Relaxed surfaces of ZrPtGe (Pnma)

Miller indices refer to the conventional cell with roughly a = 6.7 Å, b = 4.0 Å, c = 7.7 Å. A slab's termination, or an adsorbate's site, needn't be the most stable one. Unless it was free, the lattice is the bulk crystal's, which may come from another functional.

A (210) slab (12 Ge, 12 Pt and 12 Zr atoms), relaxed in r2SCAN:
36
Lattice="7.699 0 0 0 10.4121 0 0 0 21.4536" pbc="T T F"
Ge 4.809 0.529 7.51
Ge 6.74 5.735 7.51
Zr 6.196 3.045 7.821
Zr 5.353 8.251 7.821
Ge 1.001 2.033 8.104
Ge 2.848 7.239 8.104
Pt 7.212 0.051 8.323
Pt 4.336 5.257 8.323
Pt 3.398 2.426 8.47
Pt 0.451 7.632 8.47
Zr 1.459 4.75 8.608
Zr 2.391 9.956 8.608
Ge 4.777 3.527 10.215
Ge 6.772 8.733 10.215
Pt 7.252 2.787 10.307
Pt 4.297 7.993 10.307
Zr 5.321 0.727 10.388
Zr 6.228 5.933 10.388
Pt 0.447 0.267 11.146
Zr 2.378 2.327 11.066
Pt 3.402 5.473 11.146
Zr 1.471 7.533 11.066
Ge 0.927 4.733 11.239
Ge 2.922 9.939 11.239
Zr 5.308 3.51 12.846
Zr 6.24 8.716 12.846
Pt 4.301 0.628 12.983
Pt 7.248 5.834 12.983
Pt 0.487 3.003 13.131
Pt 3.363 8.209 13.131
Ge 6.698 1.021 13.35
Ge 4.851 6.227 13.35
Zr 1.503 0.009 13.632
Zr 2.346 5.215 13.632
Ge 2.89 2.525 13.944
Ge 0.959 7.731 13.944

A (210) slab with H added as an adsorbate (12 Ge, 1 H, 12 Pt and 12 Zr atoms), relaxed in r2SCAN with the first 18 atoms held:
37
Lattice="7.699 0 0 0 10.4121 0 0 0 21.4536" pbc="T T F"
Ge 4.809 0.529 6.26
Ge 6.74 5.735 6.26
Zr 6.196 3.045 6.571
Zr 5.353 8.251 6.571
Ge 1.001 2.033 6.854
Ge 2.848 7.239 6.854
Pt 7.212 0.051 7.073
Pt 4.336 5.257 7.073
Pt 3.398 2.426 7.22
Pt 0.451 7.632 7.22
Zr 1.459 4.75 7.358
Zr 2.391 9.956 7.358
Ge 4.777 3.527 8.965
Ge 6.772 8.733 8.965
Zr 5.321 0.727 9.138
Pt 7.252 2.787 9.057
Zr 6.228 5.933 9.138
Pt 4.297 7.993 9.057
Zr 2.378 2.317 9.818
Zr 1.453 7.518 9.833
Pt 0.462 0.266 9.862
Pt 3.394 5.469 9.875
Ge 0.924 4.734 10.012
Ge 2.928 9.931 9.993
Zr 5.279 3.52 11.606
Zr 6.252 8.713 11.58
Pt 4.278 0.672 11.73
Pt 7.263 5.863 11.813
Pt 3.354 8.242 11.895
Ge 6.692 1.014 12.017
Pt 0.48 3.01 12.015
Ge 4.846 6.26 12.037
Zr 1.5 0.045 12.379
Zr 2.372 5.271 12.39
Ge 2.889 2.574 12.708
H 7.121 4.263 12.734
Ge 0.971 7.792 12.723

A (210) slab with OH added as an adsorbate (12 Ge, 1 H, 1 O, 12 Pt and 12 Zr atoms), relaxed in r2SCAN with the first 18 atoms held:
38
Lattice="7.699 0 0 0 10.4121 0 0 0 21.4536" pbc="T T F"
Ge 4.809 0.529 6.26
Ge 6.74 5.735 6.26
Zr 6.196 3.045 6.571
Zr 5.353 8.251 6.571
Ge 1.001 2.033 6.854
Ge 2.848 7.239 6.854
Pt 7.212 0.051 7.073
Pt 4.336 5.257 7.073
Pt 3.398 2.426 7.22
Pt 0.451 7.632 7.22
Zr 1.459 4.75 7.358
Zr 2.391 9.956 7.358
Ge 4.777 3.527 8.965
Ge 6.772 8.733 8.965
Zr 5.321 0.727 9.138
Pt 7.252 2.787 9.057
Zr 6.228 5.933 9.138
Pt 4.297 7.993 9.057
Zr 2.374 2.309 9.816
Zr 1.485 7.54 9.793
Pt 0.451 0.261 9.871
Pt 3.4 5.486 9.868
Ge 0.935 4.728 9.98
Ge 2.896 9.942 10.036
Zr 5.319 3.502 11.59
Zr 6.24 8.712 11.591
Pt 4.322 0.622 11.745
Pt 7.226 5.797 11.712
Pt 0.516 3.007 11.881
Pt 3.339 8.207 11.884
Ge 6.747 1.011 12.017
Ge 4.839 6.229 12.084
Zr 2.349 5.213 12.369
Ge 2.937 2.565 12.633
Ge 0.93 7.664 12.637
Zr 1.539 0.015 12.693
O 1.522 0.048 14.606
H 1.259 0.218 15.509

A (210) slab (12 Ge, 12 Pt and 12 Zr atoms), relaxed in HSE06+D4 with the first 18 atoms held:
36
Lattice="7.699 0 0 0 10.4121 0 0 0 21.4536" pbc="T T F"
Ge 4.809 0.529 6.26
Ge 6.74 5.735 6.26
Zr 6.196 3.045 6.571
Zr 5.353 8.251 6.571
Ge 1.001 2.033 6.854
Ge 2.848 7.239 6.854
Pt 7.212 0.051 7.073
Pt 4.336 5.257 7.073
Pt 3.398 2.426 7.22
Pt 0.451 7.632 7.22
Zr 1.459 4.75 7.358
Zr 2.391 9.956 7.358
Ge 4.777 3.527 8.965
Ge 6.772 8.733 8.965
Zr 5.321 0.727 9.138
Pt 7.252 2.787 9.057
Zr 6.228 5.933 9.138
Pt 4.297 7.993 9.057
Pt 0.475 0.27 9.844
Zr 2.381 2.334 9.781
Pt 3.375 5.477 9.844
Zr 1.469 7.54 9.781
Ge 0.912 4.738 9.97
Ge 2.937 9.944 9.97
Zr 5.315 3.525 11.564
Zr 6.234 8.731 11.564
Pt 4.289 0.644 11.711
Pt 7.26 5.85 11.711
Pt 0.498 3.009 11.842
Pt 3.352 8.215 11.842
Ge 6.696 1.041 12
Ge 4.852 6.247 12
Zr 1.489 0.029 12.325
Zr 2.36 5.235 12.325
Ge 2.901 2.555 12.618
Ge 0.948 7.761 12.618

A (210) slab with H added as an adsorbate (12 Ge, 1 H, 12 Pt and 12 Zr atoms), relaxed in HSE06+D4 with the first 18 atoms held:
37
Lattice="7.699 0 0 0 10.4121 0 0 0 21.4536" pbc="T T F"
Ge 4.809 0.529 6.26
Ge 6.74 5.735 6.26
Zr 6.196 3.045 6.571
Zr 5.353 8.251 6.571
Ge 1.001 2.033 6.854
Ge 2.848 7.239 6.854
Pt 7.212 0.051 7.073
Pt 4.336 5.257 7.073
Pt 3.398 2.426 7.22
Pt 0.451 7.632 7.22
Zr 1.459 4.75 7.358
Zr 2.391 9.956 7.358
Ge 4.777 3.527 8.965
Ge 6.772 8.733 8.965
Zr 5.321 0.727 9.138
Pt 7.252 2.787 9.057
Zr 6.228 5.933 9.138
Pt 4.297 7.993 9.057
Pt 0.47 0.271 9.826
Zr 2.402 2.317 9.798
Pt 3.357 5.476 9.797
Zr 1.47 7.528 9.783
Ge 0.911 4.729 9.97
Ge 2.928 9.951 9.98
Zr 5.295 3.537 11.545
Zr 6.263 8.758 11.579
Pt 7.276 5.9 11.699
Pt 4.273 0.661 11.78
Ge 6.698 1.085 11.937
Pt 0.503 3.056 11.859
Ge 4.846 6.268 11.896
Pt 3.361 8.258 11.962
Zr 1.467 0.093 12.335
Zr 2.366 5.275 12.321
Ge 2.889 2.619 12.643
Ge 0.959 7.815 12.631
H 4.417 9.507 12.712

A (210) slab with OH added as an adsorbate (12 Ge, 1 H, 1 O, 12 Pt and 12 Zr atoms), relaxed in HSE06+D4 with the first 18 atoms held:
38
Lattice="7.699 0 0 0 10.4121 0 0 0 21.4536" pbc="T T F"
Ge 4.809 0.529 6.26
Ge 6.74 5.735 6.26
Zr 6.196 3.045 6.571
Zr 5.353 8.251 6.571
Ge 1.001 2.033 6.854
Ge 2.848 7.239 6.854
Pt 7.212 0.051 7.073
Pt 4.336 5.257 7.073
Pt 3.398 2.426 7.22
Pt 0.451 7.632 7.22
Zr 1.459 4.75 7.358
Zr 2.391 9.956 7.358
Ge 4.777 3.527 8.965
Ge 6.772 8.733 8.965
Zr 5.321 0.727 9.138
Pt 7.252 2.787 9.057
Zr 6.228 5.933 9.138
Pt 4.297 7.993 9.057
Pt 0.476 0.284 9.808
Zr 2.369 2.339 9.751
Pt 3.375 5.47 9.804
Zr 1.471 7.523 9.783
Ge 0.942 4.74 10.007
Ge 2.929 9.938 9.959
Zr 5.311 3.53 11.559
Zr 6.235 8.733 11.56
Pt 4.315 0.608 11.684
Pt 7.239 5.843 11.717
Pt 0.522 3.01 11.839
Pt 3.327 8.231 11.844
Ge 4.806 6.248 11.903
Ge 6.712 1.05 11.981
Zr 1.486 0.032 12.312
Ge 2.93 2.481 12.563
Zr 2.336 5.25 12.61
Ge 0.906 7.801 12.561
O 2.356 5.271 14.508
H 2.578 5.388 15.426
